Relaxed surfaces of Sn29La12Ni16Sb3Sr4 (Cmm2)

Miller indices refer to the conventional cell with roughly a = 9.1 Å, b = 9.1 Å, c = 36.7 Å. A slab's termination, or an adsorbate's site, needn't be the most stable one. Unless it was free, the lattice is the bulk crystal's, which may come from another functional.

A (001) slab with CO added as an adsorbate (CLa24Ni32OSb6Sn58Sr8), relaxed in r2SCAN with the first 64 atoms held:
130
Lattice="6.4325 0 0 0.0463 12.8648 0 0 0 50.5503" pbc="T T F"
Sb 1.614 1.606 6.685
Sb 4.841 4.826 6.686
Sb 1.636 8.039 6.686
Sb 4.862 11.259 6.686
Sr 4.83 1.611 7.465
Sr 1.622 4.822 7.465
Sr 4.854 8.044 7.465
Sr 1.645 11.254 7.465
Ni 1.614 1.608 9.135
Ni 4.842 4.824 9.135
Ni 1.637 8.041 9.135
Ni 4.864 11.257 9.135
Sn 0 0 10.311
Sn 3.216 0 10.337
Sn 0.012 3.216 10.337
Sn 3.228 3.216 10.311
Sn 0.023 6.432 10.311
Sn 3.239 6.432 10.337
Sn 0.035 9.649 10.337
Sn 3.251 9.649 10.311
Ni 4.83 1.608 11.583
Ni 1.625 4.824 11.583
Ni 4.853 8.04 11.583
Ni 1.648 11.257 11.583
La 1.614 1.608 12.892
La 4.842 4.825 12.892
La 1.637 8.04 12.892
La 4.865 11.257 12.892
Sn 4.83 1.608 14.06
Sn 1.626 4.824 14.06
Sn 4.853 8.041 14.06
Sn 1.649 11.257 14.06
Sn 3.216 0 15.78
Sn 0.012 3.216 15.78
Sn 3.239 6.432 15.78
Sn 0.035 9.649 15.78
La 0 0 16.93
La 3.228 3.216 16.919
La 0.023 6.432 16.93
La 3.251 9.649 16.919
Ni 3.216 0 18.264
Ni 0.012 3.216 18.264
Ni 3.239 6.432 18.264
Ni 0.035 9.649 18.264
Sn 1.615 1.609 19.491
Sn 4.829 1.609 19.475
Sn 1.627 4.823 19.475
Sn 4.841 4.823 19.491
Sn 1.638 8.042 19.491
Sn 4.852 8.042 19.475
Sn 1.65 11.256 19.475
Sn 4.864 11.256 19.491
Ni 0 0 20.694
Ni 3.228 3.216 20.712
Ni 0.023 6.432 20.694
Ni 3.251 9.649 20.712
La 3.216 0 22.053
La 0.012 3.216 22.053
La 3.239 6.432 22.053
La 0.035 9.649 22.053
Sn 0 0 23.164
Sb 3.228 3.216 23.184
Sn 0.023 6.432 23.164
Sb 3.251 9.649 23.184
Sn 1.597 1.543 24.922
Sn 4.906 4.841 24.923
Sn 1.62 7.976 24.921
Sn 4.929 11.274 24.922
La 4.824 1.613 26.016
La 1.668 4.781 26.019
La 4.848 8.046 26.016
La 1.691 11.214 26.019
Ni 1.638 1.599 27.388
Ni 4.85 4.8 27.39
Ni 1.659 8.029 27.388
Ni 4.873 11.232 27.389
Sn 0.029 3.199 28.598
Sn 3.247 3.196 28.607
Sn 0.04 6.413 28.573
Sn 3.254 6.415 28.599
Sn 0.05 9.629 28.599
Sn 3.269 9.627 28.604
Sn 0.065 12.845 28.571
Sn 3.28 12.85 28.598
Ni 4.859 1.581 29.822
Ni 1.638 4.81 29.821
Ni 4.876 8.013 29.824
Ni 1.662 11.242 29.815
La 1.631 1.585 31.154
La 4.861 4.809 31.153
La 1.647 8.023 31.156
La 4.882 11.241 31.155
Sn 4.845 1.603 32.302
Sn 1.638 4.811 32.298
Sn 4.856 8.024 32.304
Sn 1.656 11.247 32.294
Sn 0.058 3.181 34.031
Sn 3.272 6.382 34.031
Sn 0.075 9.609 34.02
Sn 3.302 12.823 34.017
La 3.27 3.17 35.148
La 0.048 6.402 35.143
La 3.274 9.611 35.139
La 0.092 12.838 35.146
Ni 0.072 3.228 36.503
Ni 3.231 6.345 36.502
Ni 6.455 9.672 36.49
Ni 3.325 12.79 36.486
Sn 1.707 1.547 37.719
Sn 4.923 1.592 37.683
Sn 1.612 8.039 37.693
Sn 4.831 7.981 37.659
Sn 1.685 11.221 37.747
Sn 1.648 4.787 37.791
Sn 4.875 4.793 37.818
Sn 4.885 11.229 37.812
Ni 3.306 3.161 38.881
Ni 6.453 6.436 38.877
Ni 3.246 9.59 38.872
Ni 0.128 12.837 38.88
Sr 5.993 9.275 40.536
Sr 2.778 6.726 40.561
Sr 3.957 0.311 40.651
Sr 0.769 2.825 40.685
Sn 4.048 3.72 41.237
Sn 0.85 12.271 41.242
Sn 5.95 5.868 41.285
Sn 2.731 10.133 41.284
C 2.714 6.756 43.292
O 2.72 6.719 44.424

A (001) slab with CO added as an adsorbate (CLa24Ni32OSb6Sn58Sr8), relaxed in r2SCAN with the first 64 atoms held:
130
Lattice="6.4325 0 0 0.0463 12.8648 0 0 0 50.5503" pbc="T T F"
Sn 0.698 12.339 6.741
Sn 3.891 3.746 6.751
Sn 5.76 5.907 6.76
Sn 2.564 10.186 6.753
Sr 3.815 0.329 7.401
Sr 0.616 2.894 7.383
Sr 2.602 6.762 7.364
Sr 5.838 9.324 7.389
Ni 3.248 3.224 9.147
Ni 6.435 6.424 9.148
Ni 3.228 9.659 9.145
Ni 0.067 12.856 9.145
Sn 1.614 1.608 10.269
Sn 4.83 1.608 10.302
Sn 1.626 4.824 10.302
Sn 4.842 4.824 10.269
Sn 1.637 8.041 10.269
Sn 4.853 8.041 10.302
Sn 1.649 11.257 10.302
Sn 4.865 11.257 10.269
Ni 3.216 0 11.546
Ni 0.012 3.216 11.546
Ni 3.239 6.432 11.546
Ni 0.035 9.649 11.546
La 0 0 12.862
La 3.228 3.216 12.864
La 0.023 6.432 12.862
La 3.251 9.649 12.864
Sn 3.216 0 14.021
Sn 0.012 3.216 14.021
Sn 3.239 6.432 14.021
Sn 0.035 9.649 14.021
Sn 4.83 1.609 15.742
Sn 1.626 4.824 15.742
Sn 4.853 8.041 15.742
Sn 1.649 11.256 15.742
La 1.612 1.606 16.884
La 4.843 4.826 16.884
La 1.635 8.039 16.884
La 4.867 11.258 16.884
Ni 4.836 1.602 18.225
Ni 1.62 4.83 18.225
Ni 4.859 8.035 18.225
Ni 1.643 11.263 18.225
Sn 3.216 0 19.437
Sn 0.012 3.216 19.437
Sn 3.228 3.216 19.439
Sn 3.239 6.432 19.437
Sn 0.035 9.649 19.437
Sn 3.251 9.649 19.439
Sn 0 0 19.469
Sn 0.023 6.432 19.469
Ni 1.621 1.615 20.655
Ni 4.835 4.818 20.655
Ni 1.644 8.047 20.655
Ni 4.858 11.25 20.655
La 4.806 1.632 22.021
La 1.649 4.8 22.021
La 4.829 8.064 22.021
La 1.673 11.233 22.021
Sn 1.574 1.568 23.122
Sn 4.882 4.864 23.122
Sn 1.597 8.001 23.122
Sn 4.905 11.296 23.122
Sn 0 0 24.881
Sb 3.229 3.216 24.861
Sn 0.023 6.433 24.882
Sb 3.25 9.649 24.861
La 3.217 0.001 25.981
La 0.012 3.217 25.981
La 3.239 6.433 25.982
La 0.035 9.649 25.981
Ni 3.228 3.218 27.334
Ni 3.252 9.65 27.334
Ni 0.001 0.001 27.353
Ni 0.024 6.433 27.353
Sn 1.616 1.611 28.551
Sn 4.829 1.611 28.565
Sn 1.627 4.824 28.565
Sn 4.841 4.824 28.551
Sn 1.639 8.043 28.551
Sn 4.853 8.043 28.565
Sn 1.65 11.257 28.565
Sn 4.864 11.257 28.551
Ni 3.217 0.001 29.789
Ni 0.012 3.217 29.79
Ni 3.24 6.434 29.79
Ni 0.036 9.65 29.789
La 0.002 0.002 31.114
La 3.229 3.219 31.126
La 0.025 6.433 31.114
La 3.252 9.65 31.126
Sn 3.218 0.003 32.27
Sn 0.012 3.218 32.271
Sn 3.242 6.435 32.271
Sn 0.036 9.65 32.27
Sn 4.832 1.609 33.998
Sn 1.628 4.826 33.994
Sn 4.855 8.043 33.998
Sn 1.651 11.259 33.992
La 1.617 1.613 35.142
La 4.843 4.826 35.142
La 1.641 8.042 35.142
La 4.866 11.258 35.143
Ni 4.834 1.609 36.467
Ni 1.628 4.827 36.462
Ni 4.856 8.045 36.467
Ni 1.652 11.259 36.459
Sn 0.006 0 37.719
Sn 3.217 0 37.677
Sn 0.015 3.219 37.677
Sn 3.231 3.219 37.716
Sn 0.026 6.435 37.717
Sn 3.242 6.435 37.677
Sn 0.04 9.654 37.678
Sn 3.251 9.654 37.718
Ni 1.618 1.611 38.884
Ni 4.845 4.827 38.882
Ni 1.64 8.043 38.885
Ni 4.868 11.259 38.886
Sr 4.825 1.61 40.56
Sr 1.629 4.828 40.557
Sr 4.863 8.046 40.561
Sr 1.658 11.26 40.57
Sb 1.608 1.622 41.327
Sb 4.846 4.828 41.328
Sb 1.648 8.033 41.328
Sb 4.875 11.261 41.327
C 1.675 11.288 43.313
O 1.684 11.307 44.442
